Relaxed point defects in Bi3AsTe6 (R3m)

Each is one defect in a periodic cell, named by the atoms that it adds and removes. Nearby atoms may have rearranged, and its site needn't be the most stable one. Unless it was free, the lattice is the bulk crystal's, which may come from another functional.

Sb in place of one Te atom (As7Bi21SbTe41, charge -1), relaxed in r2SCAN+rVV10:
70
Lattice="-8.6083 -7.455 0 2.1521 -11.1825 0 0 -2.485 20.7117" pbc="T T T"
Bi -4.289 -14.922 0.008
Bi -8.592 -7.474 0.009
Bi -0.005 -7.463 0.011
Te -6.457 -13.662 1.794
Te -2.159 -13.679 1.784
Te -4.312 -9.938 1.802
Te -0.027 -9.933 1.792
Te -6.468 -6.226 1.803
Te -2.166 -6.191 1.782
Te -0.028 -2.492 1.785
Te -6.454 -16.152 4.787
Te -4.294 -12.417 4.795
Te 0.005 -12.427 4.79
Te -6.447 -8.692 4.795
Te -2.147 -8.685 4.797
Te -4.297 -4.968 4.797
Te 0.014 -4.965 4.793
Bi -6.459 -18.629 6.563
Bi -4.314 -14.899 6.561
Bi -6.455 -11.169 6.564
Bi -2.149 -11.171 6.566
Bi -4.306 -7.445 6.565
Bi 0.002 -7.444 6.558
Bi -2.152 -3.718 6.565
Te -4.311 -17.382 8.642
Te -6.464 -13.655 8.649
Te -2.159 -13.672 8.638
Te -0.007 -9.937 8.64
Te -0.001 -2.484 8.643
Te -4.302 -9.936 8.656
Te -2.153 -6.21 8.663
Bi -6.462 -16.15 10.724
Bi -2.161 -16.16 10.745
Bi -4.306 -12.427 10.741
Bi -0.007 -12.426 10.721
Bi -6.463 -8.699 10.72
Bi -2.152 -8.702 10.748
Bi -0.004 -4.967 10.75
Te -6.475 -18.633 12.486
Te -4.346 -14.916 12.502
Te -2.144 -11.194 12.503
Te -6.46 -11.149 12.501
Te -4.327 -7.457 12.513
Te -0.011 -7.45 12.517
Te -2.169 -3.714 12.512
Te -4.321 -17.426 15.44
Te -2.232 -13.745 15.368
Te -6.457 -13.553 15.368
Te -4.172 -10.005 15.378
Te 0.061 -9.965 15.441
Te -2.144 -6.219 15.413
Te 0.013 -2.447 15.437
As -4.272 -12.44 16.746
As -2.168 -8.771 16.847
As 0.079 -4.974 16.836
As -2.154 -16.101 16.855
As -6.421 -16.313 16.971
As 0.158 -12.352 16.96
As -6.586 -8.607 17
Sb -6.465 -18.63 18.55
Te -0.023 -14.878 18.64
Te -2.135 -11.174 18.649
Te -4.317 -7.48 18.645
Te 0.03 -7.44 18.643
Te -4.312 -14.943 18.652
Te -6.481 -11.164 18.659
Bi -6.45 -13.673 20.7
Bi -2.156 -13.688 20.703
Bi -4.292 -9.957 20.697
Bi -2.136 -6.222 20.665

Sb in place of one Te atom (As7Bi21SbTe41, charge +1), loosely relaxed in r2SCAN+rVV10:
70
Lattice="-8.6083 -7.455 0 2.1521 -11.1825 0 0 -2.485 20.7117" pbc="T T T"
Bi -4.244 -14.922 0.011
Bi -6.557 -11.235 0.429
Bi -0.013 -7.383 0.472
Te -2.168 -13.648 1.796
Te -6.511 -6.205 1.781
Te -0.115 -2.393 1.849
Te -0.047 -9.987 1.857
Te -4.318 -9.904 1.854
Te -2.31 -6.167 1.853
Sb -6.631 -13.579 2.377
Te 0.234 -5.089 4.457
Te -6.417 -16.253 4.774
Te 0.044 -12.458 4.808
Te -4.191 -12.421 4.764
Te -6.405 -8.69 4.76
Te -2.113 -8.69 4.761
Te -4.266 -4.962 4.779
Bi -4.304 -14.924 6.52
Bi -6.362 -11.183 6.455
Bi -2.102 -11.133 6.547
Bi 0.074 -7.482 6.474
Bi -4.272 -7.448 6.534
Bi -6.41 -18.702 6.58
Bi -2.229 -3.685 6.626
Te -2.096 -13.697 8.535
Te -4.268 -17.395 8.636
Te -6.41 -13.665 8.614
Te -4.309 -9.973 8.57
Te 0.042 -9.919 8.599
Te -2.118 -6.241 8.629
Te 0.04 -2.538 8.627
Bi -6.437 -16.146 10.681
Bi 0.039 -12.451 10.729
Bi -6.458 -8.71 10.689
Bi -2.125 -8.719 10.699
Bi -4.271 -5.012 10.719
Bi 0.006 -5.016 10.71
Bi -4.34 -12.423 10.775
Te -6.443 -18.632 12.459
Te -4.292 -14.908 12.473
Te -6.471 -11.179 12.502
Te -2.139 -11.202 12.48
Te -4.301 -7.472 12.473
Te -0.014 -7.486 12.475
Te -2.141 -3.74 12.501
Te -6.532 -13.73 15.349
Te 0.066 -9.982 15.339
Te -4.364 -17.255 15.406
Te -2.15 -13.606 15.416
Te -4.182 -9.895 15.404
Te -2.103 -6.336 15.385
Te -0.044 -2.471 15.41
As -6.397 -16.062 16.728
As -1.92 -8.715 16.712
As -0.017 -5.315 16.843
As 0.095 -12.496 16.86
As -4.003 -12.139 16.908
As -2.478 -15.937 16.985
As -6.736 -8.838 17.079
Te -6.516 -18.66 18.626
Te -4.375 -14.86 18.613
Te -6.509 -11.142 18.636
Te -0.025 -7.428 18.649
Te -0.071 -14.88 18.667
Te -2.17 -11.137 18.66
Te -4.488 -7.341 18.77
Bi 2.13 -13.636 20.643
Bi -2.145 -13.679 20.668
Bi -4.395 -9.977 20.693
Bi -2.18 -6.206 20.667

One interstitial H atom (As7Bi21HTe42, charge +1), loosely relaxed in r2SCAN+rVV10:
71
Lattice="-8.6083 -7.455 0 2.1521 -11.1825 0 0 -2.485 20.7117" pbc="T T T"
Bi -6.454 -11.183 0.032
Bi -4.319 -7.426 0.014
Bi -2.236 -3.665 0.208
Te -6.498 -13.664 1.788
Te -2.256 -13.616 1.841
Te -4.34 -9.917 1.802
Te -0.04 -9.934 1.779
Te -6.49 -6.181 1.783
Te -2.169 -6.205 1.814
Te -0.021 -2.456 1.826
Te -6.459 -16.151 4.782
Te -4.315 -12.423 4.798
Te -0.001 -12.426 4.78
Te -6.454 -8.694 4.782
Te -2.152 -8.697 4.79
Te -4.303 -4.968 4.789
Te -0.004 -4.97 4.797
Bi -6.462 -18.636 6.536
Bi -2.158 -11.176 6.547
Bi -4.319 -14.907 6.556
Bi -6.473 -11.173 6.558
Bi -0.008 -7.453 6.555
Bi -4.315 -7.45 6.552
Bi -2.166 -3.719 6.551
Te -4.317 -17.4 8.633
Te -6.468 -13.666 8.635
Te -2.166 -13.662 8.635
Te 0.009 -9.955 8.615
Te -4.314 -9.944 8.627
Te -2.162 -6.21 8.632
Te -0.016 -2.483 8.629
Bi -6.461 -16.16 10.708
Bi -2.167 -16.149 10.695
Bi -4.32 -12.438 10.706
Bi -0.005 -12.439 10.71
Bi -6.478 -8.714 10.696
Bi -2.123 -8.735 10.652
Bi -0.019 -4.98 10.708
Te -4.274 -7.491 12.401
Te -6.478 -18.634 12.491
Te -4.337 -14.905 12.486
Te -6.477 -11.186 12.476
Te -2.168 -11.184 12.467
Te -0.026 -7.459 12.458
Te -2.176 -3.726 12.477
Te -3.942 -17.575 15.226
Te -2.147 -13.672 15.412
Te -6.548 -13.631 15.43
Te -4.286 -9.984 15.397
Te -0.083 -9.877 15.43
Te -2.139 -6.175 15.388
Te 0.007 -2.474 15.396
H -5.194 -16.857 16.185
As -2.006 -16.161 16.825
As -4.308 -12.489 16.92
As -0.016 -12.424 16.904
As -6.314 -8.802 16.889
As -2.238 -8.721 16.867
As -0.037 -4.82 16.858
As -6.906 -15.876 17.038
Te -6.488 -18.621 18.647
Te -4.368 -14.875 18.643
Te -0.012 -14.871 18.625
Te -6.466 -11.159 18.628
Te -2.195 -11.177 18.609
Te -4.309 -7.447 18.637
Te -0.132 -7.38 18.659
Bi -4.357 -17.401 20.688
Bi -2.224 -13.658 20.699
Bi 2.127 -13.623 20.706
Bi 0.003 -9.97 20.703

One interstitial H atom (As7Bi21HTe42, charge -1), loosely relaxed in r2SCAN+rVV10:
71
Lattice="-8.6083 -7.455 0 2.1521 -11.1825 0 0 -2.485 20.7117" pbc="T T T"
Bi -6.368 -11.23 0.011
Bi -4.317 -7.385 0.02
Bi -4.279 -14.947 0.057
Bi -2.161 -11.193 0.101
Bi 0.013 -7.469 0.06
Bi -2.111 -3.734 0.056
Te -6.454 -13.673 1.834
Te -2.148 -13.682 1.843
Te -4.314 -9.959 1.842
Te -0.015 -9.957 1.838
Te -6.482 -6.207 1.826
Te -2.16 -6.211 1.838
Te -0.009 -2.491 1.822
Te -6.454 -16.144 4.769
Te -4.309 -12.425 4.784
Te -0.005 -12.414 4.77
Te -6.45 -8.697 4.762
Te -2.153 -8.687 4.776
Te -4.301 -4.96 4.772
Te -0.004 -4.954 4.773
Bi -6.463 -18.625 6.522
Bi -4.313 -14.895 6.545
Bi -6.468 -11.167 6.537
Bi -2.163 -11.167 6.533
Bi -4.317 -7.431 6.537
Bi -0.01 -7.436 6.53
Bi -2.17 -3.711 6.536
Te -4.309 -17.406 8.61
Te -6.467 -13.662 8.621
Te -2.184 -13.663 8.615
Te -4.316 -9.925 8.628
Te -0.007 -9.932 8.607
Te -2.158 -6.181 8.605
Te -0.015 -2.478 8.627
Bi -6.465 -16.157 10.679
Bi -2.173 -16.15 10.696
Bi -4.327 -12.411 10.704
Bi -0.029 -12.419 10.675
Bi -6.479 -8.7 10.71
Bi -2.16 -8.681 10.671
Bi -0.008 -4.965 10.712
Te -6.52 -18.646 12.448
Te -2.184 -11.125 12.432
Te 0.019 -7.471 12.444
Te -4.333 -14.899 12.472
Te -6.483 -11.174 12.495
Te -4.323 -7.453 12.471
Te -2.176 -3.709 12.468
H -2.113 -16.146 14.382
Te -4.54 -17.537 15.389
Te -2.145 -13.345 15.397
Te -1.833 -6.401 15.395
Te -6.385 -13.677 15.492
Te -0.006 -9.979 15.506
Te -4.304 -9.924 15.492
Te -0.011 -2.52 15.495
As -2.121 -16.161 15.923
As -6.405 -16.128 16.981
As -4.309 -12.431 16.963
As 0.01 -12.406 16.981
As -2.07 -8.76 16.968
As -6.384 -8.723 17.003
As -0.007 -4.928 16.984
Te -6.444 -18.622 18.719
Te -4.305 -14.9 18.667
Te 0.011 -14.944 18.678
Te -6.451 -11.171 18.71
Te -2.142 -11.201 18.736
Te -4.31 -7.482 18.695
Te -0.001 -7.474 18.718
Bi -0.058 -2.551 20.701

One interstitial H atom (As7Bi21HTe42, atomic moments summing to 0.6 μB), loosely relaxed in r2SCAN+rVV10:
71
Lattice="-8.6083 -7.455 0 2.1521 -11.1825 0 0 -2.485 20.7117" pbc="T T T"
Bi -6.373 -11.229 0.013
Bi -4.318 -7.379 0.021
Bi -2.122 -3.73 0.045
Bi -4.275 -14.942 0.06
Bi -2.167 -11.187 0.096
Bi 0.006 -7.468 0.061
Te -6.456 -13.67 1.83
Te -2.149 -13.674 1.838
Te -4.329 -9.956 1.842
Te -0.027 -9.954 1.842
Te -6.482 -6.201 1.824
Te -2.166 -6.211 1.834
Te -0.014 -2.496 1.817
Te -6.443 -16.146 4.769
Te -4.301 -12.426 4.786
Te 0.008 -12.424 4.774
Te -6.448 -8.695 4.761
Te -2.144 -8.695 4.772
Te -4.296 -4.96 4.777
Te 0.003 -4.964 4.776
Bi -6.453 -18.626 6.531
Bi -4.302 -14.897 6.547
Bi -6.459 -11.17 6.538
Bi -2.154 -11.175 6.533
Bi -4.307 -7.442 6.53
Bi 0.001 -7.448 6.532
Bi -2.158 -3.723 6.538
Te -4.303 -17.401 8.625
Te -6.463 -13.662 8.629
Te -2.173 -13.663 8.632
Te -4.313 -9.927 8.63
Te -0.005 -9.94 8.616
Te -2.159 -6.197 8.626
Te -0.013 -2.478 8.635
Bi -6.466 -16.161 10.686
Bi -2.167 -16.151 10.712
Bi -4.325 -12.416 10.711
Bi -0.026 -12.427 10.703
Bi -6.473 -8.705 10.711
Bi -2.157 -8.68 10.691
Bi -0.004 -4.963 10.711
Te -6.503 -18.644 12.469
Te -4.337 -14.9 12.478
Te -6.482 -11.178 12.501
Te -2.181 -11.145 12.465
Te -4.321 -7.465 12.482
Te 0.006 -7.463 12.463
Te -2.16 -3.711 12.483
H -2.113 -16.144 14.349
Te -4.546 -17.524 15.374
Te -2.15 -13.344 15.376
Te -1.857 -6.383 15.383
Te -6.409 -13.664 15.487
Te -0.001 -9.966 15.491
Te -4.313 -9.924 15.482
Te -0.009 -2.518 15.486
As -2.132 -16.155 15.887
As -6.421 -16.125 16.981
As -4.318 -12.432 16.954
As 0.033 -12.393 16.977
As -2.072 -8.762 16.965
As -6.384 -8.743 16.991
As 0.008 -4.932 16.975
Te -6.454 -18.617 18.709
Te -4.314 -14.891 18.657
Te 0 -14.93 18.679
Te -6.458 -11.165 18.692
Te -2.146 -11.193 18.72
Te -4.317 -7.48 18.686
Te -0.01 -7.476 18.705
Bi -0.071 -2.547 20.709

Ge in place of one As atom (As15Bi48GeTe96, charge -1), relaxed in r2SCAN+rVV10:
160
Lattice="-17.2165 0 0 -8.6083 -14.91 0 -8.6083 4.97 20.7117" pbc="T T T"
Bi -23.665 -11.18 0.003
Bi -10.759 -11.181 0.007
Bi -8.604 -7.454 0.001
Bi -19.375 -3.744 0.006
Bi -15.056 -3.746 0.005
Bi -10.75 -3.741 0.002
Bi -6.464 -3.74 0.002
Bi -17.213 -0.009 0.002
Bi -12.899 -0.012 0.002
Bi -4.312 -0.012 0.007
Te -23.664 -13.67 1.779
Te -19.36 -13.672 1.781
Te -15.062 -13.672 1.787
Te -10.753 -13.672 1.783
Te -21.512 -9.941 1.782
Te -17.214 -9.943 1.782
Te -12.908 -9.942 1.788
Te -8.601 -9.944 1.785
Te -19.367 -6.218 1.787
Te -15.057 -6.218 1.788
Te -10.753 -6.216 1.789
Te -6.455 -6.215 1.795
Te -17.212 -2.489 1.781
Te -12.908 -2.488 1.783
Te -8.604 -2.494 1.794
Te -4.3 -2.488 1.787
Te -25.827 -12.425 4.81
Te -21.525 -12.424 4.81
Te -17.219 -12.426 4.807
Te -12.911 -12.427 4.81
Te -23.676 -8.695 4.809
Te -19.375 -8.694 4.806
Te -15.065 -8.695 4.808
Te -10.762 -8.696 4.809
Te -21.525 -4.969 4.809
Te -17.219 -4.965 4.81
Te -12.915 -4.968 4.81
Te -8.611 -4.969 4.809
Te -19.37 -1.241 4.81
Te -15.068 -1.241 4.811
Te -10.763 -1.242 4.81
Te -6.46 -1.244 4.809
Bi -23.671 -11.18 6.572
Bi -19.366 -11.18 6.572
Bi -15.062 -11.181 6.571
Bi -10.758 -11.18 6.572
Bi -21.52 -7.453 6.572
Bi -17.215 -7.453 6.571
Bi -12.91 -7.453 6.572
Bi -8.606 -7.452 6.572
Bi -19.368 -3.726 6.572
Bi -15.063 -3.725 6.573
Bi -10.757 -3.727 6.572
Bi -6.456 -3.727 6.572
Bi -17.215 0.002 6.574
Bi -12.91 0.002 6.572
Bi -8.606 0.001 6.571
Bi -4.303 0 6.572
Te -17.214 -9.938 8.629
Te -25.826 -9.939 8.657
Te -21.526 -9.941 8.652
Te -12.91 -9.94 8.653
Te -23.675 -6.211 8.659
Te -19.37 -6.207 8.652
Te -15.065 -6.208 8.653
Te -10.762 -6.211 8.659
Te -21.523 -2.484 8.657
Te -17.219 -2.482 8.656
Te -12.915 -2.483 8.657
Te -8.61 -2.484 8.659
Te -19.37 1.243 8.656
Te -15.067 1.243 8.656
Te -10.765 1.242 8.653
Te -6.454 1.241 8.653
Bi -27.98 -8.697 10.735
Bi -23.674 -8.697 10.734
Bi -19.372 -8.698 10.717
Bi -15.068 -8.698 10.719
Bi -25.827 -4.971 10.739
Bi -21.524 -4.973 10.734
Bi -17.219 -4.97 10.73
Bi -12.914 -4.972 10.735
Bi -23.677 -1.243 10.736
Bi -19.373 -1.244 10.73
Bi -15.066 -1.244 10.731
Bi -10.762 -1.244 10.735
Bi -21.524 2.484 10.731
Bi -17.219 2.486 10.73
Bi -12.916 2.484 10.73
Bi -8.611 2.486 10.718
Te -27.977 -11.182 12.5
Te -23.67 -11.182 12.5
Te -19.368 -11.18 12.491
Te -15.067 -11.18 12.492
Te -25.821 -7.453 12.509
Te -21.506 -7.462 12.492
Te -17.217 -7.456 12.492
Te -12.929 -7.464 12.49
Te -23.672 -3.73 12.51
Te -19.368 -3.728 12.499
Te -15.064 -3.729 12.502
Te -10.755 -3.729 12.51
Te -21.52 0.002 12.501
Te -17.217 0.001 12.499
Te -12.911 0.002 12.501
Te -8.609 0.02 12.49
Te -30.135 -9.957 15.426
Te -25.824 -9.926 15.425
Te -21.513 -9.949 15.424
Te -17.215 -9.945 15.427
Te -28.042 -6.256 15.395
Te -23.599 -6.26 15.389
Te -19.359 -6.218 15.428
Te -15.073 -6.22 15.425
Te -21.54 -2.502 15.425
Te -17.218 -2.495 15.425
Te -12.898 -2.5 15.422
Te -25.826 -2.411 15.39
Te -23.67 1.243 15.427
Te -19.373 1.238 15.425
Te -15.061 1.241 15.425
Te -10.764 1.248 15.421
As -27.972 -8.668 16.868
As -23.638 -8.666 16.862
As -19.354 -8.701 16.887
As -15.048 -8.704 16.886
Ge -25.815 -4.971 16.898
As -21.534 -5.005 16.867
As -17.205 -4.973 16.892
As -12.881 -5.006 16.862
As -23.701 -1.256 16.865
As -19.369 -1.254 16.89
As -15.043 -1.253 16.888
As -10.717 -1.247 16.864
As -21.507 2.478 16.891
As -17.202 2.493 16.889
As -12.901 2.481 16.893
As -8.596 2.478 16.886
Te -30.119 -7.457 18.636
Te -21.509 -7.458 18.64
Te -17.206 -7.455 18.64
Te -19.353 -3.724 18.645
Te -15.059 -3.721 18.643
Te -25.817 0 18.637
Te -21.504 -0.001 18.646
Te -17.208 0 18.63
Te -12.911 0.001 18.644
Te -23.663 3.725 18.639
Te -19.355 3.719 18.643
Te -15.056 3.716 18.648
Te -10.75 3.727 18.642
Te -25.814 -7.475 18.659
Te -27.978 -3.717 18.655
Te -23.657 -3.725 18.655
Bi -27.966 -6.219 20.696
Bi -23.675 -6.219 20.705
Bi -30.125 -2.494 20.701
Bi -25.824 -2.499 20.702
Bi -21.523 -2.497 20.701
Bi -17.214 4.963 20.7

Pb in place of one Bi atom (As7Bi20PbTe42, charge -1), loosely relaxed in r2SCAN+rVV10:
70
Lattice="-8.6083 -7.455 0 2.1521 -11.1825 0 0 -2.485 20.7117" pbc="T T T"
Bi -4.283 -14.94 0.02
Bi -6.468 -11.193 0.019
Bi -2.142 -11.184 0.022
Bi -0.001 -7.488 0
Pb 2.149 -11.19 0.097
Te -6.464 -13.688 1.792
Te -2.149 -13.653 1.797
Te -4.336 -9.934 1.792
Te -0.071 -9.907 1.834
Te -6.422 -6.185 1.83
Te -2.164 -6.21 1.779
Te -0.006 -2.54 1.832
Te -6.449 -16.149 4.785
Te -4.296 -12.417 4.788
Te 0.015 -12.421 4.785
Te -6.454 -8.69 4.786
Te -2.159 -8.683 4.799
Te -4.286 -4.958 4.797
Te 0.001 -4.978 4.801
Bi -6.455 -18.622 6.562
Bi -4.307 -14.897 6.562
Bi -6.461 -11.174 6.562
Bi -2.151 -11.171 6.558
Bi -4.31 -7.441 6.565
Bi -0.003 -7.446 6.568
Bi -2.156 -3.715 6.567
Te -6.462 -13.662 8.649
Te -2.162 -13.662 8.65
Te -4.313 -17.38 8.657
Te -4.308 -9.93 8.658
Te -0.007 -9.938 8.663
Te -2.156 -6.21 8.656
Te -0.001 -2.477 8.658
Bi -6.461 -16.156 10.748
Bi -2.155 -16.15 10.747
Bi -4.312 -12.422 10.744
Bi -0.007 -12.425 10.743
Bi -6.468 -8.696 10.74
Bi -0.006 -4.967 10.743
Bi -2.158 -8.697 10.754
Te -6.488 -18.636 12.514
Te -4.319 -14.899 12.525
Te -6.473 -11.164 12.509
Te -2.174 -11.182 12.522
Te -4.323 -7.442 12.52
Te -0.011 -7.448 12.519
Te -2.158 -3.724 12.512
Te -4.313 -17.427 15.39
Te -2.098 -13.681 15.396
Te -6.444 -13.645 15.391
Te -0.01 -9.97 15.403
Te -4.302 -9.923 15.399
Te -2.114 -6.229 15.396
Te 0.013 -2.49 15.396
As -0.011 -12.447 16.845
As -6.435 -8.671 16.829
As 0.052 -5.014 16.823
As -6.387 -16.286 16.895
As -2.041 -16.048 16.901
As -4.418 -12.395 16.925
As -2.133 -8.708 16.871
Te -6.443 -18.597 18.592
Te -4.309 -14.913 18.59
Te -0.036 -14.91 18.591
Te -6.44 -11.209 18.586
Te -2.158 -11.178 18.626
Te -4.306 -7.452 18.628
Te -0.007 -7.451 18.621
Bi -4.308 -9.923 20.706
Bi -2.118 -6.224 20.707

One Te vacancy (As7Bi21Te41, charge +2), relaxed in r2SCAN+rVV10:
69
Lattice="-8.6086 -7.4553 0 2.1521 -11.1829 0 0 -2.4851 20.7095" pbc="T T T"
Bi -6.454 -18.646 0.106
Bi -2.182 -11.207 0.098
Bi -4.311 -7.468 0.126
Bi -2.133 -3.753 0.083
Te -2.189 -13.695 1.812
Te -4.345 -9.981 1.843
Te -0.033 -9.904 1.826
Te -6.506 -6.188 1.847
Te -2.129 -6.208 1.841
Te 0.013 -2.495 1.835
Te -6.442 -16.113 4.794
Te -4.31 -12.431 4.797
Te 0.017 -12.411 4.775
Te -6.432 -8.678 4.795
Te -2.141 -8.68 4.802
Te -4.291 -4.966 4.809
Te 0.031 -4.966 4.798
Bi -6.458 -18.608 6.542
Bi -2.145 -11.164 6.542
Bi -4.304 -14.89 6.573
Bi -6.451 -11.164 6.552
Bi -4.297 -7.436 6.583
Bi 0.014 -7.435 6.573
Bi -2.14 -3.703 6.559
Te -0.016 -9.937 8.646
Te -4.315 -17.39 8.674
Te -2.144 -13.665 8.657
Te -6.461 -13.649 8.676
Te -4.302 -9.936 8.677
Te -2.145 -6.193 8.673
Te -0.001 -2.447 8.66
Bi -6.465 -16.151 10.728
Bi -2.155 -16.156 10.73
Bi -0.007 -12.425 10.738
Bi -6.458 -8.7 10.745
Bi -2.159 -8.697 10.746
Bi -0.002 -4.959 10.749
Bi -4.302 -12.424 10.754
Te -6.482 -18.623 12.511
Te -4.324 -14.922 12.502
Te -6.458 -11.167 12.531
Te -2.175 -11.166 12.541
Te -4.316 -7.448 12.522
Te -0.015 -7.422 12.516
Te -2.173 -3.711 12.511
Te -4.31 -17.402 15.317
Te -6.424 -13.717 15.349
Te 0.037 -9.93 15.323
Te 0.002 -2.478 15.344
Te -2.172 -13.703 15.365
Te -4.298 -9.937 15.382
Te -2.136 -6.215 15.377
As -2.001 -8.76 16.745
As -6.476 -8.565 16.717
As -6.453 -16.19 16.84
As -4.383 -12.586 16.757
As 0.138 -12.505 16.847
As -2.127 -16.054 16.869
As -0.106 -5.045 16.886
Te -6.49 -18.692 18.591
Te -4.274 -14.906 18.608
Te -0.012 -14.897 18.566
Te -0.038 -7.416 18.591
Te -6.442 -11.316 18.796
Te -2.049 -11.06 18.787
Te -4.435 -7.419 18.76
Bi -4.238 -17.473 20.614
Bi -6.465 -13.583 20.622
Bi -0.072 -10.004 20.65

One Te vacancy (As7Bi21Te41), loosely relaxed in r2SCAN+rVV10:
69
Lattice="-8.6086 -7.4553 0 2.1521 -11.1829 0 0 -2.4851 20.7095" pbc="T T T"
Bi -2.203 -11.157 0.032
Bi -4.366 -14.878 0.147
Bi -8.515 -7.439 0.123
Bi -0.001 -7.505 0.299
Te -0.056 -2.401 1.749
Te -2.235 -13.729 1.76
Te -4.328 -9.929 1.793
Te -2.151 -6.195 1.781
Te -6.483 -13.596 1.883
Te -0.032 -9.973 1.945
Te -6.406 -6.238 1.871
Te -6.457 -16.193 4.784
Te -4.301 -12.462 4.783
Te -0.009 -12.481 4.787
Te -6.446 -8.743 4.79
Te -2.155 -8.735 4.794
Te -4.3 -5.021 4.798
Te 0.009 -5.01 4.786
Bi -6.462 -18.671 6.543
Bi -4.318 -14.933 6.548
Bi -6.458 -11.21 6.557
Bi -2.166 -11.212 6.552
Bi -4.311 -7.502 6.564
Bi -0.006 -7.496 6.551
Bi -2.152 -3.772 6.559
Te -4.318 -17.441 8.633
Te -6.477 -13.696 8.637
Te -2.173 -13.729 8.633
Te -4.315 -9.987 8.629
Te -0.02 -9.996 8.615
Te 0.006 -2.541 8.622
Te -2.163 -6.26 8.659
Bi -6.474 -16.193 10.672
Bi -2.182 -16.222 10.726
Bi -4.302 -12.475 10.7
Bi -0.014 -12.478 10.687
Bi -2.154 -8.763 10.721
Bi -6.474 -8.743 10.702
Bi -0.017 -5.024 10.731
Te -6.477 -18.666 12.42
Te -4.358 -14.947 12.45
Te -2.14 -11.253 12.469
Te -6.474 -11.221 12.498
Te -4.332 -7.519 12.496
Te -0.033 -7.517 12.48
Te -2.194 -3.774 12.478
Te -4.373 -17.302 15.296
Te -0.046 -2.399 15.265
Te -6.488 -13.685 15.438
Te -2.181 -13.687 15.436
Te -4.102 -10.029 15.406
Te 0.247 -9.95 15.42
Te -2.2 -6.245 15.459
As -6.37 -16.026 16.653
As -7.083 -8.32 16.735
As -4.003 -12.353 16.888
As -2.073 -15.929 16.95
As 1.101 -11.908 17.004
As -2.427 -8.656 16.97
As -0.069 -5.216 17.025
Te -0.029 -14.917 18.631
Te -4.334 -7.47 18.65
Te -2.128 -11.178 18.67
Te -6.54 -11.142 18.729
Te -0.007 -7.406 18.667
Te -4.248 -14.914 18.755
Bi -2.189 -6.174 20.519
Bi -6.453 -13.545 20.624
Bi -4.272 -9.978 20.616

One Te vacancy (As7Bi21Te41, charge +1, atomic moments summing to 0.6 μB), relaxed in r2SCAN+rVV10:
69
Lattice="-8.6086 -7.4553 0 2.1521 -11.1829 0 0 -2.4851 20.7095" pbc="T T T"
Bi -6.43 -18.615 0.066
Bi -4.313 -14.927 0.054
Bi 0.012 -7.477 0.16
Te -2.211 -13.704 1.697
Te -0.028 -2.401 1.709
Te -6.462 -13.629 1.834
Te -0.039 -9.989 1.849
Te -4.323 -9.944 1.753
Te -6.42 -6.221 1.839
Te -2.12 -6.212 1.761
Te -6.435 -16.148 4.815
Te -4.285 -12.414 4.818
Te 0.011 -12.438 4.818
Te -6.44 -8.702 4.814
Te -2.136 -8.697 4.808
Te -4.274 -4.964 4.814
Te 0.021 -4.958 4.818
Bi -6.445 -18.628 6.573
Bi -4.291 -14.895 6.579
Bi -6.448 -11.17 6.595
Bi -2.145 -11.175 6.582
Bi -4.298 -7.45 6.576
Bi 0.005 -7.454 6.575
Bi -2.139 -3.722 6.592
Te -4.302 -17.392 8.661
Te -6.452 -13.665 8.664
Te -2.147 -13.659 8.669
Te -4.301 -9.928 8.665
Te 0.001 -9.936 8.674
Te -2.148 -6.213 8.665
Te 0.001 -2.471 8.67
Bi -6.457 -16.157 10.736
Bi -2.149 -16.155 10.739
Bi -4.312 -12.427 10.735
Bi -2.151 -8.694 10.741
Bi -0.004 -4.968 10.724
Bi -0.008 -12.426 10.753
Bi -6.455 -8.695 10.75
Te -6.469 -18.625 12.519
Te -4.309 -14.896 12.504
Te -6.476 -11.186 12.507
Te -2.179 -11.169 12.518
Te -4.313 -7.442 12.517
Te -0.007 -7.439 12.5
Te -2.161 -3.723 12.51
Te -0.006 -9.905 15.346
Te -4.257 -17.391 15.36
Te -4.337 -9.952 15.399
Te -2.124 -6.212 15.4
Te 0.019 -2.508 15.362
Te -6.432 -13.729 15.458
Te -2.088 -13.637 15.451
As -6.493 -16.131 16.744
As -0.03 -12.429 16.735
As -6.387 -8.752 16.681
As -2.111 -16.239 16.867
As -2.109 -8.651 16.869
As -0.007 -4.995 16.895
As -4.272 -12.443 16.978
Te -4.303 -14.912 18.642
Te 0.031 -14.9 18.624
Te -6.464 -11.197 18.639
Te -2.16 -11.161 18.622
Te -0.012 -7.496 18.592
Te -4.314 -7.439 18.6
Bi -2.142 -6.209 20.549
Bi -6.407 -13.667 20.635
Bi -2.141 -13.655 20.629
Bi -4.291 -9.972 20.675
